Relaxed surfaces of Mo5ReTe7As (P1)

Miller indices refer to the conventional cell with roughly a = 7.1 Å, b = 7.1 Å, c = 7.1 Å, alpha = 90.8°, beta = 90.8°, gamma = 91.1°. A slab's termination, or an adsorbate's site, needn't be the most stable one. Unless it was free, the lattice is the bulk crystal's, which may come from another functional.

A (010) slab (1 As, 5 Mo, 1 Re and 7 Te atoms), relaxed in RPBE with the first 6 atoms held:
14
Lattice="7.2516 0 0 0.0712 7.2477 0 0 0 20.1598" pbc="T T F"
Te 0.855 1.839 9.389
Mo 4.108 5.339 9.513
Mo 5.5 2.96 9.77
Re 1.938 4.17 10.506
Mo 3.285 1.778 10.703
Te 6.515 5.329 10.914
Te 5.388 4.244 7.286
Te 1.723 5.458 8.105
Te 4.464 0.745 8.318
Mo 3.117 3.146 8.368
Mo 4.276 3.944 11.884
Te 2.967 6.403 11.909
As 5.517 1.713 12.024
Te 1.942 2.886 12.897

A (010) slab (1 As, 5 Mo, 1 Re and 7 Te atoms), relaxed in RPBE with the first 7 atoms held:
14
Lattice="7.2516 0 0 0.0712 7.2477 0 0 0 20.1598" pbc="T T F"
Te 5.388 4.244 6.036
Te 1.723 5.458 6.855
Te 4.464 0.745 7.068
Mo 3.117 3.146 7.118
Te 0.855 1.839 8.139
Mo 4.108 5.339 8.263
Mo 5.5 2.96 8.52
Re 1.92 4.163 9.248
Mo 3.267 1.775 9.468
Te 6.491 5.331 9.764
Mo 4.245 3.933 10.643
Te 2.954 6.398 10.651
As 5.519 1.711 10.761
Te 1.909 2.878 11.643

A (010) slab (1 As, 5 Mo, 1 Re and 7 Te atoms), relaxed in RPBE with the first 7 atoms held:
14
Lattice="7.2516 0 0 0.0712 7.2477 0 0 0 20.1598" pbc="T T F"
Te 1.942 2.886 6.012
As 5.517 1.713 6.886
Mo 4.276 3.944 7.026
Te 2.967 6.403 7.001
Te 6.515 5.329 7.996
Mo 3.285 1.778 8.207
Re 1.938 4.17 8.403
Mo 5.505 2.964 9.16
Mo 4.121 5.345 9.388
Te 0.87 1.856 9.59
Mo 3.133 3.16 10.549
Te 4.468 0.751 10.595
Te 1.734 5.474 10.794
Te 5.398 4.271 11.627

A (010) slab with H added as an adsorbate (1 As, 1 H, 5 Mo, 1 Re and 7 Te atoms), relaxed in RPBE with the first 7 atoms held:
15
Lattice="0.0712 7.2477 0 -7.2516 0 0 0 0 20.1598" pbc="T T F"
Te -1.864 4.244 6.036
Te -5.528 5.458 6.855
Te -2.787 0.745 7.068
Mo -4.134 3.146 7.118
Te -6.397 1.839 8.139
Mo -3.144 5.339 8.263
Mo -1.751 2.96 8.52
Re -5.321 4.145 9.261
Mo -3.975 1.779 9.473
Te -0.747 5.3 9.8
Te -4.333 6.383 10.642
Mo -3.011 3.98 10.655
As -1.72 1.643 10.773
Te -5.291 2.851 11.679
H -2.001 2.871 11.868

A (010) slab with H added as an adsorbate (1 As, 1 H, 5 Mo, 1 Re and 7 Te atoms), relaxed in RPBE with the first 7 atoms held:
15
Lattice="0.0712 7.2477 0 -7.2516 0 0 0 0 20.1598" pbc="T T F"
Te -5.31 2.886 6.012
As -1.735 1.713 6.886
Mo -2.976 3.944 7.026
Te -4.284 6.403 7.001
Te -0.737 5.329 7.996
Mo -3.967 1.778 8.207
Re -5.314 4.17 8.403
Mo -1.765 2.92 9.177
Mo -3.141 5.334 9.385
Te -6.399 1.796 9.52
Mo -4.185 3.114 10.534
Te -2.797 0.755 10.603
Te -5.52 5.472 10.815
H -0.824 3.289 10.87
Te -2.05 4.337 11.725

A (010) slab with H added as an adsorbate (1 As, 1 H, 5 Mo, 1 Re and 7 Te atoms), relaxed in RPBE with the first 7 atoms held:
15
Lattice="0.0712 7.2477 0 -7.2516 0 0 0 0 20.1598" pbc="T T F"
Te -1.864 4.244 6.036
Te -5.528 5.458 6.855
Te -2.787 0.745 7.068
Mo -4.134 3.146 7.118
Te -6.397 1.839 8.139
Mo -3.144 5.339 8.263
Mo -1.751 2.96 8.52
Re -5.342 4.166 9.248
Mo -4.011 1.785 9.467
Te -0.772 5.348 9.755
Te -4.384 6.421 10.635
Mo -3.047 4.041 10.677
As -1.828 1.897 10.823
H -1.17 0.809 11.657
Te -5.353 2.9 11.666

A (010) slab with Cl added as an adsorbate (1 As, 1 Cl, 5 Mo, 1 Re and 7 Te atoms), relaxed in RPBE with the first 7 atoms held:
15
Lattice="0.0712 7.2477 0 -7.2516 0 0 0 0 20.1598" pbc="T T F"
Te -1.864 4.244 6.036
Te -5.528 5.458 6.855
Te -2.787 0.745 7.068
Mo -4.134 3.146 7.118
Te -6.397 1.839 8.139
Mo -3.144 5.339 8.263
Mo -1.751 2.96 8.52
Re -5.3 4.154 9.259
Mo -4.002 1.749 9.509
Te -0.756 5.31 9.734
As -1.719 1.486 10.566
Mo -2.962 3.885 10.74
Te -4.274 6.341 10.672
Te -5.374 2.855 11.634
Cl -1.929 3.551 12.863

A (010) slab with Cl added as an adsorbate (1 As, 1 Cl, 5 Mo, 1 Re and 7 Te atoms), relaxed in RPBE with the first 7 atoms held:
15
Lattice="0.0712 7.2477 0 -7.2516 0 0 0 0 20.1598" pbc="T T F"
Te -5.31 2.886 6.012
As -1.735 1.713 6.886
Mo -2.976 3.944 7.026
Te -4.284 6.403 7.001
Te -0.737 5.329 7.996
Mo -3.967 1.778 8.207
Re -5.314 4.17 8.403
Mo -1.784 2.923 9.176
Mo -3.142 5.391 9.411
Te -6.394 1.861 9.542
Te -2.848 0.749 10.586
Mo -4.166 3.23 10.646
Te -5.579 5.588 10.686
Te -1.692 4.342 11.504
Cl -4.73 2.954 12.955
